Relaxed structures from a DFT study of CH3NCH adsorbed on Al-terminated Al3Ta(110)

They can include metastable forms and reference structures, such as a clean host or a free molecule. Learned potentials proposed many of the starting structures, and made any amorphous part.

A slab (Al66C2H4NTa18), relaxed in rev-vdW-DF2 with the first 48 atoms held:
91
Lattice="10.8783 0 0 -2.7196 12.8247 0 0 0 25" pbc="T T F"
Al 1.36 2.138 6
Al 4.079 2.138 6
Al 6.799 2.138 6
Al 9.518 2.138 6
Al -1.36 6.412 6
Al 1.36 6.412 6
Al 4.079 6.412 6
Al 6.799 6.412 6
Al -1.36 10.687 6
Al 1.36 10.687 6
Al 4.079 10.687 6
Al 6.799 10.687 6
Al 0 0 7.36
Ta 2.72 0 7.36
Al 5.439 0 7.36
Ta 8.159 0 7.36
Ta 0 4.275 7.36
Al 2.72 4.275 7.36
Ta 5.439 4.275 7.36
Al 8.159 4.275 7.36
Al 0 8.55 7.36
Ta 2.72 8.55 7.36
Al 5.439 8.55 7.36
Ta 8.159 8.55 7.36
Al 1.36 2.138 8.72
Al 4.079 2.138 8.72
Al 6.799 2.138 8.72
Al 9.518 2.138 8.72
Al -1.36 6.412 8.72
Al 1.36 6.412 8.72
Al 4.079 6.412 8.72
Al 6.799 6.412 8.72
Al -1.36 10.687 8.72
Al 1.36 10.687 8.72
Al 4.079 10.687 8.72
Al 6.799 10.687 8.72
Ta 0 0 10.079
Al 2.72 0 10.079
Ta 5.439 0 10.079
Al 8.159 0 10.079
Al 0 4.275 10.079
Ta 2.72 4.275 10.079
Al 5.439 4.275 10.079
Ta 8.159 4.275 10.079
Ta 0 8.55 10.079
Al 2.72 8.55 10.079
Ta 5.439 8.55 10.079
Al 8.159 8.55 10.079
Al 1.364 2.138 11.415
Al 4.079 2.137 11.416
Al 6.793 2.132 11.412
Al 9.524 2.137 11.403
Al -1.353 6.411 11.417
Al 1.345 6.414 11.442
Al 4.068 6.415 11.421
Al 6.802 6.414 11.419
Al -1.362 10.696 11.409
Al 1.365 10.7 11.408
Al 4.082 10.692 11.407
Al 6.796 10.691 11.407
Ta 5.428 4.265 12.782
Ta 2.738 8.577 12.768
Ta 8.161 8.555 12.77
Ta -0.006 12.816 12.791
Ta 5.434 12.816 12.78
Ta -0.028 4.279 12.884
Al 0.025 8.601 12.899
Al 8.109 4.207 12.977
Al 2.716 4.301 13.038
Al 5.448 8.555 13.003
Al 2.714 12.823 13.005
Al 8.154 12.794 12.991
Al 9.493 2.068 14.03
Al 4.085 10.688 14.043
Al 6.802 10.682 14.046
Al 1.347 2.095 14.056
Al 4.069 2.135 14.056
Al 6.774 2.116 14.062
Al 4.12 6.434 14.063
Al 6.772 6.413 14.061
Al 1.496 6.526 14.091
Al 9.44 6.574 14.078
Al -1.364 10.682 14.062
Al 1.37 10.689 14.059
C -0.412 4.937 14.944
N 0.116 6.178 15.401
H 9.888 4.43 15.736
C 0.035 6.543 16.819
H 0.268 7.611 16.934
H -0.978 6.354 17.211
H 0.757 5.955 17.408

A slab (Al66C2H4NTa18), relaxed in rev-vdW-DF2 with the first 48 atoms held:
91
Lattice="10.8783 0 0 -2.7196 12.8247 0 0 0 25" pbc="T T F"
Al 1.36 2.138 6
Al 4.079 2.138 6
Al 6.799 2.138 6
Al 9.518 2.138 6
Al -1.36 6.412 6
Al 1.36 6.412 6
Al 4.079 6.412 6
Al 6.799 6.412 6
Al -1.36 10.687 6
Al 1.36 10.687 6
Al 4.079 10.687 6
Al 6.799 10.687 6
Al 0 0 7.36
Ta 2.72 0 7.36
Al 5.439 0 7.36
Ta 8.159 0 7.36
Ta 0 4.275 7.36
Al 2.72 4.275 7.36
Ta 5.439 4.275 7.36
Al 8.159 4.275 7.36
Al 0 8.55 7.36
Ta 2.72 8.55 7.36
Al 5.439 8.55 7.36
Ta 8.159 8.55 7.36
Al 1.36 2.138 8.72
Al 4.079 2.138 8.72
Al 6.799 2.138 8.72
Al 9.518 2.138 8.72
Al -1.36 6.412 8.72
Al 1.36 6.412 8.72
Al 4.079 6.412 8.72
Al 6.799 6.412 8.72
Al -1.36 10.687 8.72
Al 1.36 10.687 8.72
Al 4.079 10.687 8.72
Al 6.799 10.687 8.72
Ta 0 0 10.079
Al 2.72 0 10.079
Ta 5.439 0 10.079
Al 8.159 0 10.079
Al 0 4.275 10.079
Ta 2.72 4.275 10.079
Al 5.439 4.275 10.079
Ta 8.159 4.275 10.079
Ta 0 8.55 10.079
Al 2.72 8.55 10.079
Ta 5.439 8.55 10.079
Al 8.159 8.55 10.079
Al 1.359 2.133 11.414
Al 4.081 2.14 11.412
Al 6.797 2.141 11.409
Al 9.518 2.134 11.414
Al -1.357 6.417 11.416
Al 1.359 6.407 11.412
Al 4.08 6.409 11.41
Al 6.797 6.419 11.414
Al -1.361 10.689 11.426
Al 1.357 10.689 11.405
Al 4.081 10.691 11.408
Al 6.802 10.689 11.443
Ta 8.146 0.002 12.774
Ta 0.003 4.262 12.798
Ta 5.438 4.277 12.788
Ta 2.718 8.539 12.782
Ta 8.166 8.569 12.762
Ta 0.006 12.818 12.779
Al 5.438 0.004 12.988
Al 2.721 4.268 12.999
Al 8.158 4.278 13.009
Al -0.001 8.561 13.018
Al 5.444 8.57 13.023
Al 8.155 12.772 12.968
Al 4.081 2.13 14.047
Al 6.8 2.13 14.044
Al 1.353 6.408 14.047
Al 4.089 6.414 14.044
Al 6.813 6.433 14.049
Al 1.379 10.701 14.032
Al 4.057 10.702 14.038
Al 1.361 2.119 14.051
Al 9.512 2.116 14.05
Al 9.506 6.43 14.053
Al -1.319 10.672 14.168
Al 6.738 10.68 14.21
N -1.987 10.932 16.029
C 7.594 10.963 16.037
H 7.116 11.218 17.005
H -0.533 12.092 16.996
C -1.17 11.217 17.202
H -0.505 10.361 17.4
H -1.798 11.412 18.084

A slab (Al66C2H4NTa18), relaxed in rev-vdW-DF2 with the first 48 atoms held:
91
Lattice="10.8783 0 0 -2.7196 12.8247 0 0 0 25" pbc="T T F"
Al 1.36 2.138 6
Al 4.079 2.138 6
Al 6.799 2.138 6
Al 9.518 2.138 6
Al -1.36 6.412 6
Al 1.36 6.412 6
Al 4.079 6.412 6
Al 6.799 6.412 6
Al -1.36 10.687 6
Al 1.36 10.687 6
Al 4.079 10.687 6
Al 6.799 10.687 6
Al 0 0 7.36
Ta 2.72 0 7.36
Al 5.439 0 7.36
Ta 8.159 0 7.36
Ta 0 4.275 7.36
Al 2.72 4.275 7.36
Ta 5.439 4.275 7.36
Al 8.159 4.275 7.36
Al 0 8.55 7.36
Ta 2.72 8.55 7.36
Al 5.439 8.55 7.36
Ta 8.159 8.55 7.36
Al 1.36 2.138 8.72
Al 4.079 2.138 8.72
Al 6.799 2.138 8.72
Al 9.518 2.138 8.72
Al -1.36 6.412 8.72
Al 1.36 6.412 8.72
Al 4.079 6.412 8.72
Al 6.799 6.412 8.72
Al -1.36 10.687 8.72
Al 1.36 10.687 8.72
Al 4.079 10.687 8.72
Al 6.799 10.687 8.72
Ta 0 0 10.079
Al 2.72 0 10.079
Ta 5.439 0 10.079
Al 8.159 0 10.079
Al 0 4.275 10.079
Ta 2.72 4.275 10.079
Al 5.439 4.275 10.079
Ta 8.159 4.275 10.079
Ta 0 8.55 10.079
Al 2.72 8.55 10.079
Ta 5.439 8.55 10.079
Al 8.159 8.55 10.079
Al 1.351 2.145 11.421
Al 4.076 2.136 11.412
Al 6.796 2.133 11.408
Al 9.523 2.142 11.408
Al -1.352 6.4 11.433
Al 4.08 6.419 11.393
Al 6.803 6.417 11.402
Al -1.357 10.691 11.411
Al 1.363 10.694 11.41
Al 4.085 10.696 11.406
Al 6.799 10.689 11.406
Al 1.359 6.403 11.45
Ta 2.716 0.003 12.786
Ta 5.43 4.259 12.768
Ta 2.746 8.573 12.76
Ta 8.158 8.567 12.777
Ta 5.443 12.822 12.777
Al 8.119 4.251 12.94
Ta -0.012 4.288 12.952
Al 2.74 4.268 12.958
Al 0.008 8.542 12.989
Al 5.45 8.562 12.998
Al 2.719 12.819 13.005
Al 8.16 12.801 12.984
Al 6.791 2.121 14.05
Al 9.498 2.082 14.032
Al 4.149 6.42 14.017
Al 6.763 6.407 14.03
Al 4.082 10.688 14.04
Al 6.8 10.691 14.045
Al 1.362 2.096 14.061
Al 4.082 2.127 14.054
Al 9.369 6.512 14.076
Al 1.55 6.592 14.125
Al -1.346 10.688 14.052
Al 1.363 10.685 14.05
N -0.683 5.223 15.219
C 0.688 5.228 15.193
H 1.175 4.532 15.896
H 8.471 4.296 16.031
C 9.519 4.496 16.298
H 10.035 3.542 16.507
H 9.541 5.119 17.207
